Relaxed point defects in InAs (P63mc)

Each is one defect in a periodic cell, named by the atoms that it adds and removes. Nearby atoms may have rearranged, and its site needn't be the most stable one. Unless it was free, the lattice is the bulk crystal's, which may come from another functional.

C in place of one As atom (As23CIn24, charge +1), loosely relaxed in r2SCAN:
48
Lattice="8.6226 0 -7.0811 -4.3113 7.4674 -7.0811 4.3113 7.4674 7.0811" pbc="T T T"
In 2.654 8.498 -10.499
As 4.303 4.987 -7.984
As 6.413 8.785 -7.977
As 2.174 8.638 -7.917
In 4.439 2.502 -7.082
In 6.419 6.282 -7.089
In 2.151 6.156 -7.009
In 4.236 10.007 -7.011
In 8.247 2.542 -6.723
As 5.361 2.808 -4.605
C 7.442 2.842 -4.636
As 6.517 6.479 -4.458
As 0.144 9.974 -4.518
As 8.689 9.957 -4.463
As 6.517 13.623 -4.49
As 2.17 6.125 -4.373
As -2.12 6.171 -4.426
As 4.36 10.005 -4.368
In 8.312 4.689 -3.7
In 4.481 5.103 -3.585
In 2.252 8.641 -3.53
In -0.012 12.429 -3.53
In 8.653 12.416 -3.535
In 4.344 12.497 -3.485
In 0.008 4.886 -3.436
In -1.701 8.519 -3.424
In 6.554 8.859 -3.44
As 8.55 4.931 -0.993
As 10.766 8.622 -0.999
As 4.311 5.001 -0.922
As 2.14 8.65 -0.875
As -0.007 12.439 -0.89
As -0.075 4.933 -0.81
As 6.524 8.769 -0.794
As 4.291 12.454 -0.85
As 1.958 1.331 -0.621
In 4.303 2.487 -0.121
In 10.708 6.17 -0.081
In 2.117 6.147 0.015
In 6.461 6.239 -0.021
In 4.29 9.933 -0.043
In -0.001 9.952 -0.021
In 2.136 13.693 0.006
As 4.258 9.915 2.616
As 2.029 5.983 2.656
As 6.478 6.241 2.667
In 2.107 8.527 3.454
In 6.051 8.523 3.86

C in place of one As atom (As23CIn24, atomic moments summing to 0.5 μB), loosely relaxed in r2SCAN:
48
Lattice="8.6226 0 -7.0811 -4.3113 7.4674 -7.0811 4.3113 7.4674 7.0811" pbc="T T T"
In 3.235 8.586 -10.564
In 6.224 8.623 -10.595
As 4.33 4.972 -8
As 2.219 8.676 -8.023
As 6.461 8.761 -7.942
In 4.456 2.484 -7.094
In 6.436 6.279 -7.086
In 6.433 13.602 -7.121
In -2.168 6.197 -7.022
In 2.201 6.214 -7.043
In 4.292 9.938 -6.97
In 8.297 2.555 -6.796
C 7.38 3.011 -4.763
As 5.435 2.794 -4.61
As -0.131 9.836 -4.46
As 6.567 13.729 -4.451
As -2.07 6.147 -4.393
As 2.202 6.154 -4.391
As 6.479 6.476 -4.446
As 8.631 9.92 -4.432
As 4.258 10.054 -4.325
In 8.336 4.766 -3.688
In 4.467 5.068 -3.56
In 10.717 8.55 -3.617
In -0.035 12.317 -3.557
In 8.686 12.392 -3.584
In 0.049 4.914 -3.461
In 2.095 8.675 -3.516
In 4.392 12.555 -3.462
In 6.449 8.861 -3.442
As 8.586 4.894 -0.967
As 10.788 8.591 -0.991
As 4.315 4.977 -0.901
As 2.155 8.668 -0.855
As 0.02 12.414 -0.902
As -0.039 4.953 -0.831
As 6.534 8.746 -0.789
As 4.326 12.469 -0.828
As 1.986 1.302 -0.642
In 4.339 2.464 -0.063
In 2.138 6.163 0.02
In 6.486 6.206 -0.023
In 0.005 9.939 0.01
In 4.318 9.936 -0.03
As 4.262 9.92 2.63
As 2.043 6.009 2.659
As 6.46 6.167 2.669
In 5.978 8.436 3.864
